Relaxed crystal structures

LiMoF6 (R-3), relaxed in r2SCAN:
{"group": "R-3", "cell": {"a": 5.1, "c": 13.675}, "sites": [["Li", "3b", 0, 0, 0.5], ["Mo", "3a", 0, 0, 0], ["F", "18f", 0.2725, -0.0483, 0.081]]}

LiRuO3 (R-3), relaxed in r2SCAN:
{"group": "R-3", "cell": {"a": 5.047, "c": 13.151}, "sites": [["Li", "6c", 0, 0, 0.2805], ["Ru", "3a", 0, 0, 0], ["Ru", "3b", 0, 0, 0.5], ["O", "18f", 0.3693, -0.0046, 0.2518]]}

Li3YCrN3 (R-3), relaxed in r2SCAN:
{"group": "R-3", "cell": {"a": 5.699, "c": 18.06}, "sites": [["Li", "18f", 0.2816, -0.0289, 0.2025], ["Y", "6c", 0, 0, 0.3378], ["Cr", "6c", 0, 0, 0.0574], ["N", "18f", 0.3141, -0.0017, 0.083]]}

NaLiRu2O6 (R-3), relaxed in r2SCAN:
{"group": "R-3", "cell": {"a": 5.219, "c": 26.079}, "sites": [["Li", "6c", 0, 0, 0.1119], ["Na", "6c", 0, 0, 0.3712], ["Ru", "3a", 0, 0, 0], ["Ru", "3b", 0, 0, 0.5], ["Ru", "6c", 0, 0, 0.247], ["O", "18f", 0.6177, -0.0032, 0.1253], ["O", "18f", 0.4177, 0.0005, 0.376]]}

LiLaTc2O6 (R-3), relaxed in r2SCAN:
{"group": "R-3", "cell": {"a": 5.465, "c": 26.978}, "sites": [["Li", "6c", 0, 0, 0.132], ["La", "6c", 0, 0, 0.3787], ["Tc", "3a", 0, 0, 0], ["Tc", "3b", 0, 0, 0.5], ["Tc", "6c", 0, 0, 0.2457], ["O", "18f", 0.6019, -0.011, 0.1233], ["O", "18f", 0.4277, -0.0131, 0.3728]]}

LiAcTc2O6 (R-3), relaxed in r2SCAN:
{"group": "R-3", "cell": {"a": 5.508, "c": 27.425}, "sites": [["Li", "6c", 0, 0, 0.1391], ["Ac", "6c", 0, 0, 0.379], ["Tc", "3a", 0, 0, 0], ["Tc", "3b", 0, 0, 0.5], ["Tc", "6c", 0, 0, 0.2458], ["O", "18f", 0.5926, -0.0056, 0.1247], ["O", "18f", 0.4486, -0.0116, 0.3731]]}

LiBiTc2O6 (R-3), relaxed in r2SCAN:
{"group": "R-3", "cell": {"a": 5.459, "c": 26.909}, "sites": [["Li", "6c", 0, 0, 0.1157], ["Bi", "6c", 0, 0, 0.3841], ["Tc", "3a", 0, 0, 0], ["Tc", "3b", 0, 0, 0.5], ["Tc", "6c", 0, 0, 0.2469], ["O", "18f", 0.6008, -0.0204, 0.1209], ["O", "18f", 0.4192, -0.0043, 0.3747]]}
